Relaxed structures: Fm-3m ZrO2(110) on Pnma YCrO3(100)

2 cells of ZrO2(110) on 1 of YCrO3(100), with [001] along [001]; the film is strained by +4.7% and +2.9% in the plane and −3.0% along its normal. The learned potential PET-MAD placed the film on the substrate, for up to three pairs of terminations. DFT then relaxed up to 6 Å on each side of the interface, with the rest of the substrate held and the rest of the film rigid, and the same atoms of each slab alone.

The interface (14 Cr, 86 O, 14 Y and 22 Zr atoms), relaxed in r2SCAN+rVV10:
136
Lattice="5.2268 0 0 0 7.5238 0 0 0 51.2" pbc="T T F"
O 3.489 0.15 6.647
O 3.488 3.614 6.644
Y 2.733 5.644 7.246
O 0.537 1.883 7.253
Cr 5.102 0.126 7.621
Cr 5.1 3.639 7.619
O 4.915 5.644 7.584
Y 2.654 1.884 7.764
O 1.548 4.156 8.599
O 1.55 7.13 8.599
O 4.228 0.383 9.302
O 4.226 3.375 9.298
Y 0.137 5.643 9.896
O 2.045 1.882 10.068
Cr 2.589 0.023 10.283
Cr 2.589 3.741 10.283
O 3.14 5.643 10.421
Y 5.125 1.881 10.708
O 1.024 4.178 11.412
O 1.025 7.107 11.413
O 3.621 0.408 11.979
O 3.621 3.354 11.979
Y 2.518 5.643 12.698
O 0.557 1.881 12.879
Cr 0 0 13.075
Cr 0 3.762 13.075
O 4.67 5.643 13.272
Y 2.709 1.881 13.453
O 1.606 4.17 14.171
O 1.606 7.116 14.171
O 4.219 0.408 14.743
O 4.219 3.354 14.743
Y 0.095 5.643 15.461
O 2.056 1.881 15.643
Cr 2.613 0 15.839
Cr 2.613 3.762 15.839
O 3.171 5.643 16.035
Y 5.132 1.881 16.216
O 1.008 4.17 16.935
O 1.008 7.116 16.935
O 3.621 0.408 17.506
O 3.621 3.354 17.506
Y 2.518 5.643 18.225
O 0.557 1.881 18.406
Cr 0 0 18.602
Cr 0 3.762 18.602
O 4.67 5.643 18.798
Y 2.709 1.881 18.98
O 1.606 4.17 19.698
O 1.606 7.116 19.698
O 4.211 0.403 20.273
O 4.198 3.378 20.269
Y 0.064 5.611 20.979
O 2.061 1.875 21.17
Cr 2.585 3.757 21.392
Cr 2.616 7.521 21.371
O 3.14 5.638 21.604
Y 5.119 1.916 21.733
O 0.941 4.129 22.437
O 0.991 7.117 22.389
O 3.61 0.391 23.082
O 3.579 3.354 23.074
Y 2.579 5.609 23.824
O 0.512 1.839 23.888
Cr 0.055 7.428 23.959
Cr 5.214 3.721 24.165
O 4.714 5.64 24.311
Y 2.636 1.952 24.606
O 1.68 3.963 25.051
O 1.67 7.333 25.059
O 4.598 3.053 26.059
O 2.163 1.867 26.844
O 2.467 5.542 26.941
Zr 1.027 3.946 27.016
Zr 1.416 7.321 27.094
O 5.221 5.801 27.374
O 0.147 0.745 28.399
Zr 3.676 1.963 28.355
O 2.802 0.005 28.594
Zr 3.589 5.47 28.644
O 4.943 3.661 28.738
O 2.366 3.729 28.755
O 4.144 1.716 30.338
O 2.102 5.765 30.374
O 4.747 5.832 30.378
Zr 0.732 0.281 30.471
Zr 0.925 4.047 30.468
O 1.543 2.066 30.647
O 2.153 0.143 32.163
O 4.73 0.143 32.163
Zr 3.442 2.026 32.163
O 2.153 3.905 32.163
O 4.73 3.905 32.163
Zr 3.442 5.788 32.163
Zr 0.829 0.145 33.906
O 2.117 2.024 33.906
O 4.766 2.024 33.905
Zr 0.829 3.907 33.906
O 2.117 5.786 33.906
O 4.766 5.786 33.905
O 2.153 0.143 35.648
O 4.73 0.143 35.648
Zr 3.442 2.026 35.648
O 2.153 3.905 35.648
O 4.73 3.905 35.648
Zr 3.442 5.788 35.648
Zr 0.829 0.145 37.391
O 2.117 2.024 37.391
O 4.766 2.024 37.39
Zr 0.829 3.907 37.391
O 2.117 5.786 37.391
O 4.766 5.786 37.39
O 2.153 0.143 39.133
O 4.73 0.143 39.133
Zr 3.442 2.026 39.133
O 2.153 3.905 39.133
O 4.73 3.905 39.133
Zr 3.442 5.788 39.133
Zr 0.861 0.233 40.766
O 5.174 2.056 40.792
Zr 0.861 3.995 40.766
O 5.174 5.818 40.792
O 2.513 1.942 40.959
O 2.513 5.704 40.959
O 1.758 0.098 42.679
O 4.31 0.142 42.729
O 1.758 3.86 42.679
O 4.31 3.904 42.729
Zr 3.164 2.014 42.976
Zr 3.164 5.776 42.976
Zr 0.486 0.13 44.189
Zr 0.486 3.892 44.189
O 1.849 1.982 44.479
O 4.644 2.021 44.493
O 1.849 5.744 44.479
O 4.644 5.783 44.493

The strained slab of Fm-3m ZrO2(110) alone (44 O and 22 Zr atoms), relaxed in r2SCAN+rVV10:
66
Lattice="5.2268 0 0 0 7.5238 0 0 0 32" pbc="T T F"
O 2.108 5.735 7.194
O 4.866 5.768 7.167
O 1.794 1.9 7.297
O 4.505 2.544 7.289
Zr 0.829 3.898 7.527
Zr 1.04 7.475 7.471
Zr 3.559 5.746 8.737
Zr 3.381 2 8.834
O 4.929 0.213 8.894
O 2.361 0.038 9.01
O 2.35 3.88 9.006
O 4.981 4.17 9.167
O 4.442 2.082 10.709
O 4.186 6.073 10.708
Zr 0.714 0.052 10.849
O 1.819 1.967 10.773
Zr 0.816 3.756 10.882
O 1.553 5.746 10.904
O 2.125 0.161 12.531
O 4.702 0.161 12.531
Zr 3.414 2.044 12.531
O 2.125 3.923 12.531
O 4.702 3.923 12.531
Zr 3.414 5.806 12.531
Zr 0.8 0.163 14.273
O 2.089 2.042 14.273
O 4.738 2.042 14.273
Zr 0.8 3.925 14.273
O 2.089 5.804 14.273
O 4.738 5.804 14.273
O 2.125 0.161 16.015
O 4.702 0.161 16.016
Zr 3.414 2.044 16.016
O 2.125 3.923 16.015
O 4.702 3.923 16.016
Zr 3.414 5.806 16.016
Zr 0.8 0.163 17.758
O 2.089 2.042 17.758
O 4.738 2.042 17.758
Zr 0.8 3.925 17.758
O 2.089 5.804 17.758
O 4.738 5.804 17.758
O 2.125 0.161 19.5
O 4.702 0.161 19.501
Zr 3.414 2.044 19.501
O 2.125 3.923 19.5
O 4.702 3.923 19.501
Zr 3.414 5.806 19.501
Zr 0.833 0.251 21.133
Zr 0.833 4.013 21.133
O 5.146 2.074 21.16
O 5.146 5.836 21.16
O 2.485 1.96 21.327
O 2.485 5.722 21.327
O 1.73 0.116 23.047
O 1.73 3.878 23.047
O 4.282 0.16 23.096
O 4.282 3.922 23.096
Zr 3.136 2.032 23.343
Zr 3.136 5.794 23.343
Zr 0.458 0.148 24.556
Zr 0.458 3.91 24.556
O 1.821 2 24.846
O 1.821 5.762 24.846
O 4.615 2.039 24.861
O 4.615 5.801 24.861
